Relaxed structures from a DFT study of AlHI2 adsorbed on Al/Ni-terminated NiAl(110)

They can include metastable forms and reference structures, such as a clean host or a free molecule. Learned potentials proposed many of the starting structures, and made any amorphous part.

A slab (Al33HI2Ni32), relaxed in rev-vdW-DF2 with the first 32 atoms held:
68
Lattice="9.9787 0 0 -3.3262 9.408 0 0 0 22.5" pbc="T T F"
Ni 0 0 6
Al 2.495 0 6
Ni 4.989 0 6
Al 7.484 0 6
Al -0.832 2.352 6
Ni 1.663 2.352 6
Al 4.158 2.352 6
Ni 6.652 2.352 6
Ni -1.663 4.704 6
Al 0.832 4.704 6
Ni 3.326 4.704 6
Al 5.821 4.704 6
Al -2.495 7.056 6
Ni 0 7.056 6
Al 2.495 7.056 6
Ni 4.989 7.056 6
Al 0.832 1.176 8.037
Ni 3.326 1.176 8.037
Al 5.821 1.176 8.037
Ni 8.316 1.176 8.037
Ni 0 3.528 8.037
Al 2.495 3.528 8.037
Ni 4.989 3.528 8.037
Al 7.484 3.528 8.037
Al -0.832 5.88 8.037
Ni 1.663 5.88 8.037
Al 4.158 5.88 8.037
Ni 6.653 5.88 8.037
Ni -1.663 8.232 8.037
Al 0.832 8.232 8.037
Ni 3.326 8.232 8.037
Al 5.821 8.232 8.037
Al 2.494 0.004 10.031
Ni 9.971 0.005 10.026
Ni 6.66 2.346 10.026
Ni 3.317 4.712 10.048
Al 5.826 4.704 10.031
Ni 0.011 7.049 10.049
Ni 4.987 7.054 10.031
Ni 1.662 9.405 10.031
Al 4.151 9.398 10.049
Al 4.165 2.347 10.055
Al -0.825 2.361 10.078
Ni 1.65 2.372 10.089
Ni -1.64 4.698 10.09
Al 0.823 4.691 10.057
Al 2.498 7.061 10.064
Al 7.477 7.061 10.055
Ni 3.322 1.144 11.966
Ni 8.29 1.139 11.958
Ni 5.026 3.547 11.958
Ni 1.636 5.841 12.003
Ni 6.624 5.864 11.965
Ni 3.33 8.237 11.992
Ni -1.657 8.273 11.958
Al 0.826 1.158 12.144
Ni 0.012 3.543 12.131
Al 7.469 3.516 12.144
Al 5.816 1.175 12.164
Al 2.59 3.497 12.151
Al 4.145 5.891 12.169
Al -0.893 5.96 12.153
Al 0.847 8.223 12.168
Al 5.823 8.226 12.164
H -0.162 3.295 13.661
Al 0.887 4.786 14.034
I 2.718 3.635 15.42
I -0.826 6.13 15.403

A slab (Al33HI2Ni32), relaxed in rev-vdW-DF2 with the first 32 atoms held:
68
Lattice="9.9787 0 0 -3.3262 9.408 0 0 0 22.5" pbc="T T F"
Ni 0 0 6
Al 2.495 0 6
Ni 4.989 0 6
Al 7.484 0 6
Al -0.832 2.352 6
Ni 1.663 2.352 6
Al 4.158 2.352 6
Ni 6.652 2.352 6
Ni -1.663 4.704 6
Al 0.832 4.704 6
Ni 3.326 4.704 6
Al 5.821 4.704 6
Al -2.495 7.056 6
Ni 0 7.056 6
Al 2.495 7.056 6
Ni 4.989 7.056 6
Al 0.832 1.176 8.037
Ni 3.326 1.176 8.037
Al 5.821 1.176 8.037
Ni 8.316 1.176 8.037
Ni 0 3.528 8.037
Al 2.495 3.528 8.037
Ni 4.989 3.528 8.037
Al 7.484 3.528 8.037
Al -0.832 5.88 8.037
Ni 1.663 5.88 8.037
Al 4.158 5.88 8.037
Ni 6.653 5.88 8.037
Ni -1.663 8.232 8.037
Al 0.832 8.232 8.037
Ni 3.326 8.232 8.037
Al 5.821 8.232 8.037
Ni 0.001 0.003 10.031
Al 7.491 0.011 10.049
Ni 1.652 2.359 10.05
Ni 6.654 2.354 10.03
Ni -1.655 4.696 10.046
Al 5.816 4.705 10.031
Ni 4.982 7.064 10.026
Al -0.831 9.404 10.032
Ni 1.671 9.404 10.026
Al 4.163 2.348 10.055
Al 9.143 2.348 10.064
Al 0.839 4.716 10.056
Ni 3.302 4.711 10.09
Ni 0.014 7.038 10.089
Al 2.488 7.048 10.077
Al 7.477 7.061 10.054
Ni 3.319 1.136 11.959
Ni 8.311 1.171 11.992
Ni 5.019 3.545 11.963
Ni 0.027 3.567 12.003
Ni 6.616 5.864 11.957
Ni -1.659 8.263 11.966
Ni 3.352 8.271 11.958
Al -0.927 5.91 12.148
Ni 1.651 5.866 12.13
Al 4.172 5.893 12.143
Al 0.837 8.251 12.144
Al 0.816 1.185 12.17
Al 5.819 1.182 12.164
Al 2.556 3.45 12.153
Al 7.496 3.518 12.169
Al 5.826 8.233 12.165
H 1.821 6.113 13.658
Al 0.773 4.62 14.035
I 2.496 3.276 15.394
I -1.048 5.767 15.436

A slab (Al33HI2Ni32), relaxed in rev-vdW-DF2 with the first 32 atoms held:
68
Lattice="9.9787 0 0 -3.3262 9.408 0 0 0 22.5" pbc="T T F"
Ni 0 0 6
Al 2.495 0 6
Ni 4.989 0 6
Al 7.484 0 6
Al -0.832 2.352 6
Ni 1.663 2.352 6
Al 4.158 2.352 6
Ni 6.652 2.352 6
Ni -1.663 4.704 6
Al 0.832 4.704 6
Ni 3.326 4.704 6
Al 5.821 4.704 6
Al -2.495 7.056 6
Ni 0 7.056 6
Al 2.495 7.056 6
Ni 4.989 7.056 6
Al 0.832 1.176 8.037
Ni 3.326 1.176 8.037
Al 5.821 1.176 8.037
Ni 8.316 1.176 8.037
Ni 0 3.528 8.037
Al 2.495 3.528 8.037
Ni 4.989 3.528 8.037
Al 7.484 3.528 8.037
Al -0.832 5.88 8.037
Ni 1.663 5.88 8.037
Al 4.158 5.88 8.037
Ni 6.653 5.88 8.037
Ni -1.663 8.232 8.037
Al 0.832 8.232 8.037
Ni 3.326 8.232 8.037
Al 5.821 8.232 8.037
Ni 4.991 0.002 10.031
Ni 9.968 0.006 10.046
Ni 6.663 2.344 10.049
Al 4.154 2.351 10.031
Ni 3.319 4.71 10.025
Al -2.493 7.052 10.031
Ni 0.009 7.052 10.026
Al 2.503 7.066 10.049
Ni 4.992 7.058 10.031
Al -0.822 2.364 10.057
Ni 1.641 2.359 10.089
Ni -1.649 4.684 10.091
Al 0.826 4.695 10.078
Al 5.815 4.708 10.055
Al -0.825 9.403 10.054
Al 4.155 9.403 10.063
Ni 3.355 1.19 11.965
Ni 8.345 1.214 12.002
Ni 4.954 3.507 11.958
Ni 1.691 5.917 11.958
Ni 6.659 5.913 11.964
Ni -1.667 8.192 11.959
Ni 3.324 8.226 11.992
Al 0.893 1.097 12.149
Ni -0.01 3.513 12.132
Al 2.51 3.539 12.143
Al -0.824 5.898 12.143
Al 5.835 1.163 12.169
Al 7.39 3.559 12.154
Al 4.165 5.88 12.164
Al 0.831 8.237 12.165
Al 5.808 8.241 12.17
H 0.15 3.773 13.66
Al 9.091 2.267 14.035
I 0.803 0.938 15.439
I 7.238 3.433 15.39

A slab (Al33HI2Ni32), relaxed in rev-vdW-DF2 with the first 32 atoms held:
68
Lattice="9.9787 0 0 -3.3262 9.408 0 0 0 22.5" pbc="T T F"
Ni 0 0 6
Al 2.495 0 6
Ni 4.989 0 6
Al 7.484 0 6
Al -0.832 2.352 6
Ni 1.663 2.352 6
Al 4.158 2.352 6
Ni 6.652 2.352 6
Ni -1.663 4.704 6
Al 0.832 4.704 6
Ni 3.326 4.704 6
Al 5.821 4.704 6
Al -2.495 7.056 6
Ni 0 7.056 6
Al 2.495 7.056 6
Ni 4.989 7.056 6
Al 0.832 1.176 8.037
Ni 3.326 1.176 8.037
Al 5.821 1.176 8.037
Ni 8.316 1.176 8.037
Ni 0 3.528 8.037
Al 2.495 3.528 8.037
Ni 4.989 3.528 8.037
Al 7.484 3.528 8.037
Al -0.832 5.88 8.037
Ni 1.663 5.88 8.037
Al 4.158 5.88 8.037
Ni 6.653 5.88 8.037
Ni -1.663 8.232 8.037
Al 0.832 8.232 8.037
Ni 3.326 8.232 8.037
Al 5.821 8.232 8.037
Ni 4.982 0.007 10.026
Al -0.83 2.348 10.031
Ni 1.672 2.348 10.026
Al 4.166 2.362 10.049
Ni 6.654 2.354 10.031
Ni 3.328 4.706 10.031
Ni 8.304 4.71 10.047
Ni 5 7.048 10.049
Al 2.49 7.055 10.031
Al 7.478 0.004 10.055
Al 0.838 4.699 10.054
Al 5.818 4.699 10.063
Al -2.486 7.068 10.057
Ni -0.023 7.063 10.089
Ni -3.313 9.388 10.091
Al -0.838 9.4 10.078
Ni 3.354 1.213 11.959
Ni 8.322 1.209 11.965
Ni -0.004 3.488 11.958
Ni 4.987 3.522 11.992
Ni 1.692 5.894 11.965
Ni 6.681 5.918 12.002
Ni 3.291 8.212 11.958
Al 0.839 1.194 12.143
Al -0.77 5.8 12.148
Ni -1.673 8.216 12.132
Al 0.847 8.243 12.144
Al 5.827 1.176 12.164
Al 2.494 3.533 12.165
Al 7.47 3.537 12.17
Al 4.172 5.868 12.169
Al 5.726 8.263 12.154
H -1.501 8.465 13.662
Al 7.428 6.971 14.036
I -0.864 5.632 15.438
I 5.582 8.138 15.398
